Relaxed point defects in InGaAs2 (Pmn21)

Each is one defect in a periodic cell, named by the atoms that it adds and removes. Nearby atoms may have rearranged, and its site needn't be the most stable one. Unless it was free, the lattice is the bulk crystal's, which may come from another functional.

One interstitial In atom (As24Ga12In13, charge +3), loosely relaxed in r2SCAN+rVV10:
49
Lattice="0 7.1985 -6.7895 0 7.1985 6.7895 12.368 0 0" pbc="T T T"
As 0.001 7.94 -4.263
As 4.126 7.958 -4.277
As 8.201 7.968 -4.281
In 2.128 6.497 -3.517
In 6.103 6.463 -3.508
Ga 4.103 10.257 -3.479
In 10.278 6.486 -3.431
Ga 0.041 10.285 -3.44
Ga 8.141 10.307 -3.44
As 8.233 3.136 -1.011
As 4.102 3.179 -1.043
As 12.342 3.153 -1.009
As 4.096 10.286 -1.021
As 8.218 10.388 -0.989
As 12.344 10.378 -0.989
As 1.998 6.482 -0.916
As 6.201 6.491 -0.91
As 10.284 6.622 -0.853
In 0.199 0.579 -0.267
In 7.958 0.565 -0.276
In 4.086 7.82 -0.152
In 4.093 0.77 -0.079
Ga 2.047 4.195 -0.104
Ga 6.16 4.202 -0.107
Ga 10.286 4.349 -0.149
In 0.024 7.927 -0.076
In 8.184 7.937 -0.086
Ga 2.061 11.323 -0.078
Ga 6.131 11.316 -0.077
Ga 10.287 11.4 -0.077
In 10.275 1.745 1.079
As 2.057 4.083 2.359
As 6.127 4.099 2.354
As 10.273 4.124 2.44
As 6.159 11.235 2.382
As 2.042 11.262 2.38
As 10.285 11.267 2.389
As 4.095 7.942 2.451
As 8.192 7.925 2.519
As 0.021 7.955 2.524
In 2.076 6.541 3.241
In 6.12 6.551 3.23
In 10.301 6.696 3.318
Ga 4.09 10.21 3.284
Ga 8.238 10.227 3.29
Ga 12.352 10.255 3.297
As 5.964 6.385 5.838
As 2.202 6.397 5.852
As 10.267 6.528 5.943

One interstitial In atom (As24Ga12In13, charge +2, atomic moments summing to 0.7 μB), relaxed in r2SCAN+rVV10:
49
Lattice="0 7.1985 -6.7895 0 7.1985 6.7895 12.368 0 0" pbc="T T T"
As 0.005 7.918 -4.243
As 4.115 7.923 -4.235
As 8.245 7.897 -4.246
In 2.062 6.528 -3.463
In 6.179 6.531 -3.481
In 10.314 6.527 -3.493
Ga 8.243 10.184 -3.486
Ga 0.082 10.193 -3.437
Ga 4.055 10.2 -3.43
As 0.093 3.063 -1.043
As 4.029 3.07 -1.042
As 8.243 3.122 -0.998
As 0.003 10.313 -0.986
As 4.12 10.307 -0.978
As 8.242 10.518 -1.04
As 2.057 6.474 -0.863
As 6.195 6.479 -0.851
As 10.301 6.476 -0.862
Ga 6.039 4.082 -0.152
Ga 10.461 4.085 -0.16
In 8.252 8.108 -0.197
In 0.043 0.631 -0.058
In 8.244 0.662 -0.062
Ga 2.06 4.192 -0.069
In 4.11 7.847 -0.074
In 0.005 7.853 -0.075
Ga 2.063 11.35 -0.081
Ga 6.132 11.411 -0.065
Ga 10.354 11.407 -0.067
In 4.084 0.644 -0.05
In 8.247 5.462 1.097
As 2.066 4.087 2.396
As 6.138 4.055 2.404
As 10.347 4.057 2.395
As 2.059 11.282 2.383
As 6.163 11.272 2.401
As 10.321 11.265 2.398
As 0.035 7.924 2.522
As 4.098 7.925 2.522
As 8.251 7.925 2.527
In 2.067 6.536 3.331
Ga 0.022 10.22 3.277
Ga 4.099 10.222 3.279
Ga 8.24 10.28 3.308
In 6.115 6.58 3.388
In 10.385 6.582 3.386
As 2.069 6.438 5.93
As 6.166 6.511 5.971
As 10.321 6.508 5.969

In in place of one As atom (As23Ga12In13, charge -2), loosely relaxed in r2SCAN+rVV10:
48
Lattice="0 7.1985 -6.7895 0 7.1985 6.7895 12.368 0 0" pbc="T T T"
As 0 7.899 -4.401
As 4.124 7.922 -4.259
As 8.244 7.922 -4.255
Ga 0.007 10.204 -3.581
In 6.184 6.535 -3.486
In 2.028 6.555 -3.482
In 10.341 6.559 -3.47
Ga 4.112 10.239 -3.495
Ga 8.26 10.239 -3.492
In 12.362 10.362 -1.065
As -0.001 3.097 -1.03
As 4.19 3.122 -1.035
As 8.172 3.121 -1.027
As 4.128 10.333 -1.011
As 8.233 10.333 -1.009
As 2.041 6.429 -0.877
As 10.324 6.43 -0.865
As 6.181 6.517 -0.871
In 0.005 0.585 -0.215
Ga 2.115 4.137 -0.164
Ga 10.255 4.133 -0.158
In 4.167 0.695 -0.085
In 8.214 0.693 -0.078
Ga 6.182 4.225 -0.083
In 0 7.862 -0.059
In 4.076 7.863 -0.128
In 8.287 7.863 -0.127
Ga 6.182 11.323 -0.143
Ga 2.08 11.378 -0.071
Ga 10.281 11.38 -0.068
As 2.085 4.061 2.292
As 10.29 4.054 2.297
As 6.186 4.093 2.391
As 2.093 11.286 2.417
As 6.183 11.278 2.351
As 10.269 11.292 2.42
As 4.113 7.925 2.495
As 8.259 7.927 2.496
As 0.001 7.855 2.577
In 2.083 6.491 3.314
In 10.287 6.488 3.312
In 6.186 6.57 3.298
Ga 4.14 10.23 3.292
Ga 8.229 10.232 3.297
Ga 12.366 10.201 3.276
As 2.16 6.495 5.921
As 6.191 6.458 5.918
As 10.218 6.496 5.919

In in place of one As atom (As23Ga12In13, charge -1, atomic moments summing to 0.6 μB), relaxed in r2SCAN+rVV10:
48
Lattice="0 7.1985 -6.7895 0 7.1985 6.7895 12.368 0 0" pbc="T T T"
As 0.003 7.924 -4.392
As 4.13 7.929 -4.27
As 8.242 7.928 -4.272
Ga 0.003 10.241 -3.611
In 6.186 6.536 -3.499
In 2.036 6.579 -3.504
In 10.337 6.585 -3.497
Ga 4.117 10.242 -3.504
Ga 8.249 10.241 -3.506
In 12.361 10.382 -1.085
As 4.142 3.112 -1.029
As 8.219 3.116 -1.026
As 12.366 3.116 -1.02
As 4.172 10.318 -1.018
As 8.189 10.316 -1.021
As 2.049 6.488 -0.895
As 6.184 6.46 -0.887
As 10.326 6.493 -0.888
In 0.001 0.598 -0.202
Ga 2.094 4.174 -0.158
Ga 10.273 4.176 -0.156
In 4.123 0.656 -0.094
In 8.258 0.661 -0.095
Ga 6.179 4.166 -0.097
In 4.126 7.852 -0.122
In 8.243 7.852 -0.123
Ga 6.184 11.363 -0.125
In 0.009 7.821 0.036
Ga 2.141 11.29 -0.042
Ga 10.219 11.296 -0.043
As 2.087 4.08 2.291
As 10.282 4.073 2.292
As 6.182 4.09 2.378
As 2.096 11.296 2.431
As 6.183 11.28 2.358
As 10.266 11.304 2.432
As 4.122 7.931 2.497
As 8.246 7.933 2.495
As 0.001 7.889 2.628
In 2.101 6.503 3.309
In 10.268 6.5 3.299
In 6.184 6.56 3.295
Ga 4.14 10.23 3.299
Ga 8.229 10.233 3.3
Ga 12.365 10.243 3.293
As 2.106 6.425 5.92
As 10.269 6.429 5.909
As 6.191 6.483 5.913

As in place of one In atom (As49Ga24In23, charge +2), relaxed in r2SCAN+rVV10:
96
Lattice="12.368 -7.1985 0 12.368 7.1985 0 0 -7.1985 13.5791" pbc="T T T"
As 12.372 -6.485 2.374
As 6.184 -3.111 2.386
As 10.285 -3.103 2.389
As 14.454 -3.103 2.389
As 18.556 -3.111 2.386
As 10.308 4.064 2.389
As 14.432 4.064 2.389
As 4.137 0.744 2.531
As 8.243 0.733 2.496
As 12.371 0.733 2.515
As 16.5 0.733 2.495
As 20.605 0.744 2.531
Ga 12.369 -4.114 3.23
Ga 8.237 -4.146 3.322
Ga 16.502 -4.146 3.322
In 2.097 -0.663 3.263
In 22.646 -0.662 3.263
In 6.199 -0.641 3.309
In 10.303 -0.619 3.297
In 14.44 -0.619 3.297
In 18.543 -0.641 3.31
Ga 8.236 3.033 3.307
Ga 12.37 3.038 3.307
Ga 16.505 3.032 3.306
As 12.37 -4.101 5.721
As 4.122 -4.08 5.781
As 8.242 -4.074 5.788
As 16.497 -4.073 5.788
As 20.617 -4.08 5.781
As 12.37 3.124 5.772
As 10.325 -7.911 5.873
As 14.415 -7.911 5.873
As 6.187 -0.715 5.914
As 10.301 -0.725 5.899
As 14.44 -0.725 5.9
As 18.554 -0.715 5.914
In 12.37 0.642 6.633
In 8.256 -6.553 6.677
In 16.485 -6.553 6.677
In 12.37 -6.548 6.695
Ga 2.058 -3.031 6.668
Ga 6.18 -3.028 6.681
Ga 10.315 -3.038 6.659
Ga 14.424 -3.037 6.66
Ga 18.559 -3.027 6.682
Ga 22.681 -3.031 6.668
In 8.251 0.646 6.702
In 16.49 0.646 6.702
As 10.311 -10.307 9.163
As 14.427 -10.308 9.163
As 6.185 -3.114 9.158
As 10.313 -3.109 9.155
As 14.425 -3.109 9.156
As 18.553 -3.114 9.158
As 12.369 0.735 9.25
As 4.122 -6.472 9.318
As 8.249 -6.463 9.292
As 12.369 -6.468 9.296
As 16.49 -6.462 9.292
As 20.616 -6.472 9.318
Ga 12.369 -11.379 10.047
In 10.333 -0.626 10.04
In 14.406 -0.626 10.042
In 6.192 -7.84 10.069
In 10.306 -7.834 10.072
In 14.433 -7.834 10.072
In 18.546 -7.84 10.068
Ga 4.124 -4.15 10.059
Ga 12.369 -4.152 10.054
Ga 8.249 -4.146 10.065
Ga 16.489 -4.145 10.066
Ga 20.614 -4.15 10.059
As 8.214 -11.245 12.541
As 16.525 -11.244 12.542
As 12.369 -4.094 12.54
As 12.369 -11.378 12.603
As 8.283 -4.026 12.552
As 16.456 -4.026 12.552
As 10.324 -7.956 12.685
As 14.415 -7.956 12.684
As 6.139 -7.895 12.685
As 18.599 -7.896 12.685
As 1.971 -7.846 12.724
As 22.767 -7.846 12.723
As 12.369 -13.783 13.478
Ga 10.255 -10.262 13.511
Ga 14.484 -10.261 13.511
Ga 6.162 -10.206 13.494
Ga 18.577 -10.206 13.494
In 12.369 -6.568 13.492
In 4.118 -6.482 13.514
In 8.25 -6.548 13.465
In 16.489 -6.548 13.465
In 20.62 -6.482 13.515
Ga 10.365 -3.044 13.509
Ga 14.373 -3.045 13.509

As in place of one Ga atom (As49Ga23In24, charge +2), relaxed in r2SCAN+rVV10:
96
Lattice="12.368 -7.1985 0 12.368 7.1985 0 0 -7.1985 13.5791" pbc="T T T"
As 6.205 -3.119 2.368
As 10.305 -3.095 2.37
As 14.433 -3.096 2.371
As 18.533 -3.119 2.368
As 10.311 4.093 2.374
As 14.426 4.093 2.374
As 12.37 -6.481 2.481
As 4.137 0.72 2.488
As 8.245 0.727 2.493
As 16.493 0.726 2.493
As 20.602 0.72 2.488
As 12.369 0.764 2.487
Ga 8.222 -4.204 3.329
As 12.369 -4.174 3.29
Ga 16.517 -4.205 3.33
In 2.112 -0.644 3.327
In 6.195 -0.648 3.302
In 10.328 -0.576 3.323
In 14.41 -0.577 3.323
In 18.544 -0.647 3.302
In 22.627 -0.644 3.326
Ga 8.242 3.045 3.3
Ga 16.496 3.044 3.3
Ga 12.369 3.064 3.307
As 4.122 -4.085 5.773
As 8.22 -4.098 5.786
As 12.369 -4.107 5.804
As 16.519 -4.098 5.787
As 20.617 -4.085 5.773
As 12.369 3.114 5.778
As 10.285 -7.94 5.918
As 14.454 -7.94 5.919
As 6.187 -0.73 5.905
As 10.309 -0.71 5.914
As 14.431 -0.71 5.914
As 18.552 -0.73 5.905
In 8.234 -6.565 6.718
In 12.37 -6.637 6.698
In 16.506 -6.566 6.719
Ga 2.064 -3.059 6.693
Ga 22.675 -3.059 6.692
Ga 6.165 -3.033 6.699
Ga 10.246 -3.013 6.668
Ga 14.493 -3.013 6.669
Ga 18.574 -3.033 6.699
In 8.235 0.646 6.702
In 12.37 0.649 6.712
In 16.505 0.647 6.702
As 10.313 -3.122 9.146
As 14.425 -3.122 9.146
As 10.305 -10.316 9.165
As 14.432 -10.317 9.165
As 6.181 -3.12 9.17
As 18.556 -3.12 9.17
As 4.126 -6.475 9.305
As 8.246 -6.478 9.316
As 12.369 -6.466 9.299
As 16.492 -6.478 9.316
As 20.613 -6.475 9.305
As 12.369 0.717 9.31
Ga 12.368 -11.36 10.04
In 6.183 -7.846 10.081
In 10.309 -7.844 10.079
In 14.429 -7.845 10.08
In 18.555 -7.846 10.081
Ga 4.121 -4.162 10.074
Ga 8.245 -4.16 10.066
Ga 12.368 -4.152 10.071
Ga 16.492 -4.16 10.066
Ga 20.617 -4.162 10.073
In 10.303 -0.646 10.074
In 14.435 -0.646 10.074
As 12.369 -11.278 12.525
As 8.248 -4.075 12.548
As 12.369 -4.076 12.547
As 16.49 -4.075 12.549
As 8.246 -11.283 12.559
As 16.492 -11.283 12.56
As 6.187 -7.928 12.688
As 10.307 -7.919 12.696
As 14.432 -7.919 12.697
As 18.552 -7.928 12.688
As 10.301 -0.736 12.691
As 14.437 -0.737 12.691
In 12.369 -13.748 13.394
Ga 10.323 -10.243 13.41
Ga 14.415 -10.242 13.411
Ga 6.184 -10.236 13.464
Ga 18.554 -10.236 13.464
In 4.128 -6.56 13.455
In 20.611 -6.56 13.455
In 8.239 -6.549 13.459
In 12.369 -6.549 13.456
In 16.5 -6.549 13.46
Ga 10.309 -3.046 13.47
Ga 14.429 -3.047 13.47

Ga in place of one As atom (As47Ga25In24, charge -2), relaxed in r2SCAN+rVV10:
96
Lattice="12.368 -7.1985 0 12.368 7.1985 0 0 -7.1985 13.5791" pbc="T T T"
As 10.307 -3.131 2.341
As 14.435 -3.131 2.341
As 6.183 -3.111 2.384
As 18.559 -3.111 2.384
As 10.316 4.092 2.381
As 14.425 4.092 2.381
As 12.37 -6.452 2.476
As 4.116 0.73 2.525
As 8.257 0.724 2.524
As 12.371 0.71 2.519
As 16.486 0.725 2.524
As 20.625 0.73 2.524
Ga 8.255 -4.144 3.301
Ga 16.488 -4.144 3.301
In 10.31 -0.676 3.319
In 14.433 -0.675 3.319
In 2.036 -0.626 3.322
In 6.181 -0.633 3.308
In 18.561 -0.633 3.308
In 22.705 -0.627 3.322
Ga 8.254 3.045 3.291
Ga 12.37 3.027 3.298
Ga 16.487 3.046 3.291
Ga 12.371 -4.142 3.358
Ga 12.369 -4.008 5.737
As 4.119 -4.06 5.765
As 20.621 -4.06 5.765
As 8.225 -4.047 5.777
As 16.515 -4.047 5.777
As 12.37 3.105 5.779
As 10.351 -7.929 5.929
As 14.391 -7.928 5.929
As 6.171 -0.712 5.917
As 10.271 -0.732 5.928
As 14.471 -0.733 5.928
As 18.57 -0.712 5.917
In 12.37 -6.403 6.633
In 8.283 -6.536 6.657
In 16.458 -6.536 6.657
Ga 10.368 -3.095 6.665
Ga 14.371 -3.096 6.665
Ga 2.063 -3.033 6.672
Ga 6.176 -3.032 6.666
Ga 18.564 -3.032 6.666
Ga 22.676 -3.033 6.672
In 12.372 0.608 6.652
In 8.241 0.671 6.666
In 16.5 0.671 6.666
As 10.307 -10.312 9.16
As 14.433 -10.312 9.16
As 6.186 -3.11 9.157
As 10.291 -3.117 9.177
As 14.448 -3.117 9.178
As 18.553 -3.11 9.157
As 4.127 -6.467 9.288
As 8.25 -6.456 9.286
As 12.37 -6.484 9.281
As 16.491 -6.456 9.286
As 20.613 -6.467 9.288
As 12.37 0.722 9.281
Ga 12.37 -11.364 10.074
In 6.194 -7.83 10.075
In 10.316 -7.824 10.074
In 14.425 -7.823 10.074
In 18.546 -7.83 10.075
Ga 4.13 -4.157 10.071
Ga 12.37 -4.167 10.074
Ga 20.609 -4.158 10.071
Ga 8.251 -4.145 10.098
Ga 16.488 -4.144 10.098
In 10.306 -0.65 10.073
In 14.434 -0.65 10.074
As 8.238 -11.277 12.548
As 16.503 -11.277 12.548
As 12.371 -11.269 12.554
As 8.24 -4.083 12.582
As 12.37 -4.077 12.571
As 16.501 -4.083 12.582
As 2.073 -7.916 12.685
As 6.183 -7.918 12.693
As 10.305 -7.915 12.684
As 14.436 -7.915 12.684
As 18.559 -7.918 12.693
As 22.669 -7.916 12.684
In 12.371 -13.759 13.471
Ga 6.19 -10.229 13.488
Ga 10.292 -10.225 13.47
Ga 14.45 -10.225 13.471
Ga 18.551 -10.229 13.488
In 8.247 -6.559 13.497
In 12.371 -6.555 13.488
In 16.495 -6.559 13.497
In 4.123 -6.546 13.495
In 20.619 -6.546 13.495
Ga 10.309 -3.029 13.48
Ga 14.432 -3.029 13.48
